Relaxed structures: Pm-3m ScPt3(100) on P42/mnm CrO2(100)

3 cells of ScPt3(100) on 4 of CrO2(100), with [011] along [001]; the film is strained by +4.5% and +3.7% in the plane and −4.1% along its normal. The learned potential PET-MAD placed the film on the substrate, for up to three pairs of terminations. DFT then relaxed up to 6 Å on each side of the interface, with the rest of the substrate held and the rest of the film rigid, and the same atoms of each slab alone.

The interface (24 Cr, 48 O, 27 Pt and 9 Sc atoms), relaxed in r2SCAN+rVV10:
108
Lattice="-5.8283 0 0 -2.9141 -8.8125 0 0 0 38.4" pbc="T T F"
O -5.828 -7.479 7.289
O -2.914 -7.479 7.289
O -5.828 -3.073 7.289
O -2.914 -3.073 7.289
Cr -7.285 -6.609 8.159
Cr -4.371 -6.609 8.159
Cr -4.371 -2.203 8.159
Cr -1.457 -2.203 8.159
O -5.828 -5.74 9.028
O -2.914 -5.74 9.028
O -5.828 -1.333 9.028
O -2.914 -1.333 9.028
O -7.285 -7.943 9.492
O -4.371 -7.943 9.492
O -4.371 -3.537 9.492
O -1.457 -3.537 9.492
Cr -5.828 -4.406 10.362
Cr -2.914 -4.406 10.362
Cr -2.914 0 10.362
Cr 0 0 10.362
O -7.285 -5.276 11.232
O -4.371 -5.276 11.232
O -4.371 -0.87 11.232
O -1.457 -0.87 11.232
O -5.828 -7.479 11.695
O -2.914 -7.479 11.695
O -5.828 -3.073 11.695
O -2.914 -3.073 11.695
Cr -7.285 -6.609 12.565
Cr -4.371 -6.609 12.565
Cr -4.371 -2.203 12.565
Cr -1.457 -2.203 12.565
O -5.828 -5.74 13.435
O -2.914 -5.74 13.435
O -5.828 -1.333 13.435
O -2.914 -1.333 13.435
O -7.285 -7.943 13.899
O -4.371 -7.943 13.899
O -4.371 -3.537 13.899
O -1.457 -3.537 13.899
Cr -5.827 -8.796 14.741
Cr -2.915 -8.796 14.741
Cr -5.828 -4.431 14.76
Cr -2.914 -4.431 14.759
O -4.371 -0.843 15.6
O -1.457 -0.848 15.603
O -7.285 -5.281 15.68
O -4.371 -5.285 15.679
O -5.826 -3.044 16.034
O -2.915 -3.044 16.035
O -5.83 -7.51 16.173
O -2.912 -7.509 16.173
Cr -4.372 -2.166 16.845
Cr -1.457 -2.182 16.851
Cr -7.285 -6.636 17.009
Cr -4.371 -6.638 17.01
O -5.821 -1.351 17.788
O -2.925 -1.353 17.79
O -5.829 -5.786 17.975
O -2.917 -5.786 17.974
O -4.372 -3.521 18.202
O -1.457 -3.515 18.18
O -4.372 -7.956 18.503
O -7.284 -7.942 18.517
Cr -5.823 -4.322 19.002
Cr -2.917 -4.321 19.003
Cr -5.839 -0.157 19.124
Cr -2.899 -0.158 19.123
O -1.455 -1.187 20.159
O -4.37 -0.974 20.208
O -4.369 -4.728 20.285
O -7.282 -4.459 20.386
Sc -1.455 -2.73 21.545
Pt -4.365 -2.956 21.716
Pt -4.367 -8.68 21.814
Sc -4.375 -5.942 21.827
Sc -7.281 -8.796 21.898
Pt -7.29 -5.951 21.884
Pt -5.834 -1.525 23.636
Pt -2.903 -1.527 23.638
Pt -5.822 -7.346 23.718
Pt -2.919 -7.348 23.72
Pt -5.836 -4.37 23.658
Pt -2.914 -4.376 23.655
Pt -7.287 -5.867 25.564
Sc -4.372 -5.863 25.565
Pt -4.37 -2.951 25.566
Sc -1.457 -2.946 25.579
Sc -4.369 -0.024 25.567
Pt -1.456 -0.03 25.558
Pt -5.828 -7.355 27.432
Pt -2.915 -7.356 27.432
Pt -5.829 -4.418 27.432
Pt -2.914 -4.418 27.432
Pt -5.828 -1.48 27.432
Pt -2.915 -1.481 27.432
Pt -7.286 -5.889 29.311
Pt -4.372 -2.951 29.311
Pt -1.458 -0.014 29.311
Sc -4.365 -5.885 29.38
Sc -1.451 -2.948 29.38
Sc -4.365 -0.01 29.38
Pt -5.822 -7.354 31.117
Pt -2.911 -7.358 31.118
Pt -5.825 -4.42 31.118
Pt -2.908 -4.416 31.117
Pt -5.822 -1.479 31.117
Pt -2.911 -1.483 31.118

The strained slab of Pm-3m ScPt3(100) alone (27 Pt and 9 Sc atoms), relaxed in r2SCAN+rVV10:
36
Lattice="-5.8283 0 0 -2.9141 -8.8125 0 0 0 22.4" pbc="T T F"
Pt -7.278 -5.925 6.606
Sc -4.365 -5.926 6.587
Pt -4.364 -2.988 6.606
Sc -1.451 -2.989 6.588
Sc -4.364 -0.048 6.588
Pt -1.45 -0.048 6.606
Pt -5.822 -7.393 8.406
Pt -2.908 -7.393 8.407
Pt -5.822 -4.456 8.407
Pt -2.908 -4.456 8.406
Pt -5.822 -1.518 8.404
Pt -2.907 -1.518 8.406
Pt -7.279 -5.924 10.311
Sc -4.364 -5.924 10.327
Pt -4.365 -2.987 10.311
Sc -1.45 -2.987 10.326
Sc -4.364 -0.05 10.326
Pt -1.45 -0.05 10.311
Pt -5.822 -7.393 12.186
Pt -2.908 -7.394 12.186
Pt -5.822 -4.456 12.186
Pt -2.907 -4.456 12.186
Pt -5.822 -1.518 12.186
Pt -2.908 -1.519 12.186
Pt -7.279 -5.927 14.065
Sc -4.359 -5.923 14.134
Pt -4.365 -2.99 14.065
Sc -1.445 -2.986 14.134
Pt -1.451 -0.052 14.065
Sc -4.359 -0.048 14.134
Pt -5.816 -7.392 15.871
Pt -2.905 -7.396 15.871
Pt -5.819 -4.458 15.871
Pt -2.902 -4.454 15.871
Pt -5.816 -1.517 15.871
Pt -2.905 -1.521 15.871

The interface (24 Cr, 48 O, 27 Pt and 9 Sc atoms), relaxed in r2SCAN+rVV10:
108
Lattice="-5.8283 0 0 -2.9141 -8.8125 0 0 0 38.4" pbc="T T F"
O -5.828 -7.479 7.249
O -2.914 -7.479 7.249
O -5.828 -3.073 7.249
O -2.914 -3.073 7.249
Cr -7.285 -6.609 8.118
Cr -4.371 -6.609 8.118
Cr -4.371 -2.203 8.118
Cr -1.457 -2.203 8.118
O -5.828 -5.74 8.988
O -2.914 -5.74 8.988
O -5.828 -1.333 8.988
O -2.914 -1.333 8.988
O -7.285 -7.943 9.452
O -4.371 -7.943 9.452
O -4.371 -3.537 9.452
O -1.457 -3.537 9.452
Cr -5.828 -4.406 10.322
Cr -2.914 -4.406 10.322
Cr -2.914 0 10.322
Cr 0 0 10.322
O -7.285 -5.276 11.191
O -4.371 -5.276 11.191
O -4.371 -0.87 11.191
O -1.457 -0.87 11.191
O -5.828 -7.479 11.655
O -2.914 -7.479 11.655
O -5.828 -3.073 11.655
O -2.914 -3.073 11.655
Cr -7.285 -6.609 12.525
Cr -4.371 -6.609 12.525
Cr -4.371 -2.203 12.525
Cr -1.457 -2.203 12.525
O -5.828 -5.74 13.395
O -2.914 -5.74 13.395
O -5.828 -1.333 13.395
O -2.914 -1.333 13.395
O -7.285 -7.943 13.858
O -4.371 -7.943 13.858
O -4.371 -3.537 13.858
O -1.457 -3.537 13.858
Cr -5.828 -4.393 14.704
Cr -2.914 -4.392 14.706
Cr -5.828 -0.028 14.718
Cr -2.915 -0.03 14.715
O -7.282 -5.27 15.542
O -4.373 -5.27 15.543
O -4.372 -0.884 15.622
O -1.455 -0.885 15.621
O -5.827 -7.481 16.024
O -2.914 -7.479 16.02
O -5.827 -3.097 16.14
O -2.913 -3.095 16.143
Cr -7.281 -6.591 16.815
Cr -4.374 -6.589 16.814
Cr -4.373 -2.212 16.978
Cr -1.453 -2.211 16.978
O -5.827 -5.712 17.703
O -2.913 -5.707 17.677
O -5.828 -1.33 17.915
O -2.913 -1.317 17.898
O -7.287 -7.867 18.237
O -4.366 -7.868 18.236
O -4.365 -3.492 18.465
O -1.46 -3.494 18.465
Cr -5.826 -8.738 19.007
Cr -2.911 -8.733 19.036
Cr -2.911 -4.581 19.027
Cr -5.825 -4.562 19.075
O -7.329 -5.502 19.934
O -4.32 -5.5 19.931
O -4.323 -0.355 20.273
O -1.499 -0.353 20.272
Pt -7.322 -7.454 21.649
Pt -4.445 -1.888 21.641
Pt -1.374 -1.879 21.643
Pt -4.33 -7.452 21.652
Pt -7.19 -4.555 21.723
Pt -4.452 -4.569 21.732
Sc -5.823 -0.239 23.43
Sc -5.827 -6.112 23.537
Pt -2.905 -6.109 23.543
Sc -2.91 -3.167 23.548
Pt -2.913 -0.214 23.456
Pt -5.822 -3.196 23.599
Pt -7.286 -7.595 25.399
Pt -4.365 -7.589 25.401
Pt -4.362 -4.652 25.43
Pt -7.287 -4.646 25.43
Pt -4.359 -1.677 25.402
Pt -1.458 -1.674 25.397
Sc -5.826 -6.104 27.277
Pt -2.908 -6.103 27.287
Pt -5.822 -3.166 27.287
Sc -2.912 -3.166 27.277
Sc -5.826 -0.229 27.277
Pt -2.908 -0.228 27.287
Pt -7.28 -7.572 29.212
Pt -4.366 -7.569 29.212
Pt -7.28 -4.632 29.212
Pt -4.366 -4.634 29.212
Pt -4.366 -1.694 29.212
Pt -1.452 -1.697 29.212
Pt -2.909 -6.102 31.04
Pt -5.823 -3.164 31.04
Pt -2.909 -0.227 31.04
Sc -5.824 -6.102 31.078
Sc -2.91 -3.164 31.078
Sc -5.824 -0.227 31.078

The strained slab of Pm-3m ScPt3(100) alone (27 Pt and 9 Sc atoms), relaxed in r2SCAN+rVV10:
36
Lattice="-5.8283 0 0 -2.9141 -8.8125 0 0 0 22.4" pbc="T T F"
Pt -7.295 -8.316 6.523
Pt -4.38 -8.316 6.524
Pt -7.295 -5.378 6.524
Pt -4.38 -5.378 6.523
Pt -4.38 -2.44 6.524
Pt -1.466 -2.441 6.523
Sc -5.838 -6.847 8.274
Pt -2.924 -6.847 8.335
Pt -5.838 -3.909 8.335
Sc -2.924 -3.909 8.274
Sc -5.838 -0.972 8.274
Pt -2.924 -0.972 8.336
Pt -7.295 -8.316 10.21
Pt -4.381 -8.315 10.21
Pt -7.295 -5.378 10.21
Pt -4.381 -5.379 10.21
Pt -4.381 -2.44 10.21
Pt -1.467 -2.442 10.21
Sc -5.84 -6.847 12.073
Pt -2.922 -6.847 12.082
Pt -5.836 -3.91 12.082
Sc -2.926 -3.91 12.073
Sc -5.84 -0.972 12.073
Pt -2.922 -0.972 12.082
Pt -7.294 -8.316 14.008
Pt -4.38 -8.313 14.008
Pt -7.294 -5.376 14.008
Pt -4.38 -5.378 14.008
Pt -4.38 -2.438 14.008
Pt -1.466 -2.441 14.008
Pt -2.923 -6.846 15.836
Pt -5.837 -3.908 15.836
Pt -2.923 -0.971 15.836
Sc -5.838 -6.845 15.874
Sc -2.924 -3.908 15.874
Sc -5.838 -0.97 15.874
